Relaxed structures: P4/nmm LaSF(001) on P4/nmm PrSF(001)

5 cells of LaSF(001) on 5 of PrSF(001), with [1-20] along [120]; the film is strained by −1.7% and −1.7% in the plane and +1.8% along its normal. The learned potential PET-MAD placed the film on the substrate, for up to three pairs of terminations. DFT then relaxed up to 6 Å on each side of the interface, with the rest of the substrate held and the rest of the film rigid, and the same atoms of each slab alone.

The interface (60 F, 30 La, 30 Pr and 60 S atoms), relaxed in r2SCAN+rVV10:
180
Lattice="3.9719 7.9439 0 -7.9439 3.9719 0 0 0 56" pbc="T T F"
S -5.953 3.972 7.404
S -1.981 3.972 7.404
S -5.953 7.944 7.404
S -1.981 7.944 7.404
S 1.99 7.944 7.404
Pr 0.005 1.981 8.334
Pr -3.967 5.952 8.334
Pr 0.005 5.952 8.334
Pr -3.967 9.924 8.334
Pr 0.005 9.924 8.334
F -1.983 1.982 9.977
F -3.966 3.967 9.979
F 0.006 3.968 9.979
F -5.955 5.954 9.977
F -1.983 5.954 9.977
F 1.989 5.954 9.977
F -3.966 7.939 9.979
F 0.006 7.939 9.979
F -1.983 9.926 9.977
F -3.966 11.911 9.979
Pr -5.957 3.97 11.605
Pr -1.985 3.97 11.605
Pr -5.957 7.942 11.605
Pr -1.985 7.942 11.605
Pr 1.987 7.942 11.605
S -3.972 1.986 12.473
S 0 1.986 12.473
S -3.972 5.958 12.473
S 0 5.958 12.473
S -3.972 9.93 12.473
S -5.958 3.972 14.547
S -1.986 3.972 14.547
S 1.986 3.972 14.547
S -1.986 7.944 14.547
S 1.986 7.944 14.547
Pr -3.972 1.986 15.393
Pr 0 1.986 15.393
Pr -3.972 5.958 15.393
Pr 0 5.958 15.393
Pr -3.972 9.93 15.393
F 0 0 16.974
F -1.986 1.986 16.974
F -3.972 3.972 16.974
F 0 3.972 16.974
F -5.958 5.958 16.974
F -1.986 5.958 16.974
F 1.986 5.958 16.974
F -3.972 7.944 16.974
F 0 7.944 16.974
F -1.986 9.93 16.974
Pr -5.958 3.972 18.556
Pr -1.986 3.972 18.556
Pr 1.986 3.972 18.556
Pr -1.986 7.944 18.556
Pr 1.986 7.944 18.556
S -3.972 1.986 19.402
S 0 1.986 19.402
S -3.972 5.958 19.402
S 0 5.958 19.402
S -3.972 9.93 19.402
S -5.958 3.972 21.475
S -1.986 3.972 21.475
S 1.986 3.972 21.475
S -1.986 7.944 21.475
S 1.986 7.944 21.475
Pr -3.963 1.988 22.332
Pr -0.003 1.993 22.335
Pr -3.97 5.95 22.327
Pr -0.006 5.955 22.33
Pr -3.972 9.931 22.302
F -1.97 1.979 23.883
F -3.977 3.957 23.894
F 0.007 4 23.889
F -5.952 5.961 23.884
F -2.012 5.964 23.899
F 2.016 5.962 23.931
F -0.001 7.937 23.884
F -3.977 7.968 23.934
F -2.009 9.922 23.924
F -3.965 11.887 23.921
Pr -5.956 3.969 25.476
Pr 1.985 3.976 25.477
Pr -1.986 7.942 25.47
Pr 1.992 7.945 25.484
Pr -1.988 3.976 25.565
S 0.019 2.036 26.322
S 0.055 9.893 26.338
S -4.016 5.905 26.372
S -0.045 5.986 26.353
S -3.954 9.947 26.552
S -1.908 4.139 29.183
S -7.408 4.933 29.429
S 1.289 6.616 29.388
S -4.344 7.364 29.403
S -1.146 9.68 29.438
La -3.899 10.121 30.203
La -2.302 1.386 30.279
La 0.871 3.769 30.289
La -4.684 4.556 30.274
La -1.515 6.941 30.283
F -0.727 2.603 31.865
F -3.467 2.986 31.867
F -6.26 3.361 31.912
F 2.438 4.974 31.895
F -0.345 5.344 31.854
F -3.083 5.724 31.857
F -5.874 6.155 31.907
F 2.864 7.754 31.902
F 0.077 8.129 31.905
F -2.72 8.507 31.904
La 0.478 0.978 33.494
La -1.909 4.163 33.532
La 1.276 6.55 33.502
La -4.293 7.347 33.5
La -1.121 9.723 33.492
S -2.306 1.383 34.36
S 0.872 3.766 34.36
S -4.689 4.561 34.36
S -1.511 6.944 34.36
S -3.894 10.121 34.36
S 0.475 0.985 36.469
S -1.908 4.163 36.469
S 1.269 6.546 36.469
S -4.291 7.34 36.469
S -1.114 9.724 36.469
La -2.307 1.382 37.328
La 0.871 3.765 37.328
La -4.69 4.559 37.328
La -1.512 6.942 37.328
La -3.896 10.12 37.328
F -0.718 2.574 38.944
F -3.498 2.971 38.946
F -6.278 3.368 38.944
F 2.46 4.957 38.944
F -0.321 5.355 38.946
F -3.101 5.751 38.944
F -5.881 6.149 38.946
F 2.857 7.738 38.946
F 0.077 8.134 38.944
F -2.704 8.532 38.946
La 0.474 0.986 40.563
La -1.909 4.163 40.563
La 1.268 6.546 40.563
La -4.292 7.341 40.563
La -1.115 9.724 40.563
S -2.306 1.383 41.421
S 0.872 3.766 41.421
S -4.689 4.561 41.421
S -1.511 6.944 41.421
S -3.894 10.121 41.421
S 0.475 0.985 43.53
S -1.908 4.163 43.53
S 1.269 6.546 43.53
S -4.291 7.34 43.53
S -1.114 9.724 43.53
La -2.309 1.38 44.387
La 0.869 3.763 44.387
La -4.692 4.557 44.387
La -1.514 6.941 44.387
La -3.898 10.118 44.387
F -0.714 2.57 46.017
F -3.496 2.966 46.018
F -6.274 3.365 46.017
F 2.464 4.953 46.017
F -0.318 5.349 46.018
F -3.097 5.748 46.017
F -5.879 6.144 46.018
F 2.859 7.732 46.018
F 0.081 8.131 46.017
F -2.701 8.527 46.018
La 0.474 0.978 47.658
La -1.909 4.155 47.658
La 1.268 6.539 47.658
La -4.293 7.333 47.658
La -1.115 9.716 47.658
S -2.304 1.38 48.589
S 0.873 3.763 48.589
S -4.688 4.558 48.589
S -1.51 6.941 48.589
S -3.893 10.118 48.589

The strained slab of P4/nmm LaSF(001) alone (30 F, 30 La and 30 S atoms), relaxed in r2SCAN+rVV10:
90
Lattice="3.9719 7.9439 0 -7.9439 3.9719 0 0 0 33.6" pbc="T T F"
S 0.474 0.99 7.182
S -1.909 4.168 7.183
S 1.269 6.551 7.183
S -4.292 7.346 7.182
S -1.114 9.729 7.183
La -2.306 1.387 8.118
La 0.872 3.771 8.117
La -4.69 4.565 8.118
La -1.512 6.948 8.117
La -3.895 10.126 8.117
F -0.717 2.578 9.738
F -3.498 2.976 9.737
F -6.278 3.372 9.737
F 2.461 4.961 9.737
F -0.32 5.359 9.738
F -3.1 5.756 9.737
F -5.881 6.153 9.737
F 2.857 7.742 9.737
F 0.078 8.139 9.737
F -2.703 8.536 9.737
La 0.474 0.989 11.357
La -1.909 4.166 11.357
La 1.269 6.549 11.357
La -4.292 7.344 11.357
La -1.115 9.727 11.357
S -2.307 1.386 12.216
S 0.871 3.769 12.216
S -4.69 4.564 12.216
S -1.512 6.947 12.216
S -3.895 10.125 12.216
S 0.474 0.989 14.326
S -1.909 4.166 14.326
S 1.269 6.549 14.326
S -4.292 7.344 14.326
S -1.115 9.727 14.326
La -2.308 1.385 15.184
La 0.87 3.768 15.184
La -4.691 4.563 15.184
La -1.513 6.946 15.184
La -3.896 10.123 15.184
F -0.718 2.577 16.801
F -3.499 2.975 16.802
F -6.279 3.371 16.801
F 2.459 4.96 16.801
F -0.321 5.358 16.802
F -3.102 5.754 16.801
F -5.882 6.152 16.802
F 2.856 7.741 16.802
F 0.076 8.137 16.801
F -2.705 8.535 16.802
La 0.473 0.989 18.419
La -1.91 4.167 18.419
La 1.268 6.55 18.419
La -4.293 7.344 18.419
La -1.116 9.727 18.419
S -2.307 1.386 19.277
S 0.871 3.769 19.277
S -4.69 4.564 19.277
S -1.512 6.947 19.277
S -3.895 10.125 19.277
S 0.474 0.989 21.386
S -1.909 4.166 21.386
S 1.269 6.549 21.386
S -4.292 7.344 21.386
S -1.115 9.727 21.386
La -2.31 1.383 22.243
La 0.868 3.766 22.243
La -4.693 4.561 22.243
La -1.515 6.944 22.243
La -3.898 10.121 22.243
F -0.715 2.573 23.873
F -3.497 2.969 23.874
F -6.275 3.368 23.873
F 2.463 4.957 23.873
F -0.319 5.352 23.874
F -3.098 5.751 23.873
F -5.88 6.147 23.874
F 2.858 7.735 23.874
F 0.08 8.134 23.873
F -2.702 8.53 23.874
La 0.473 0.981 25.514
La -1.91 4.159 25.514
La 1.267 6.542 25.514
La -4.293 7.336 25.514
La -1.116 9.719 25.514
S -2.305 1.383 26.445
S 0.872 3.766 26.445
S -4.688 4.561 26.445
S -1.511 6.944 26.445
S -3.894 10.122 26.445
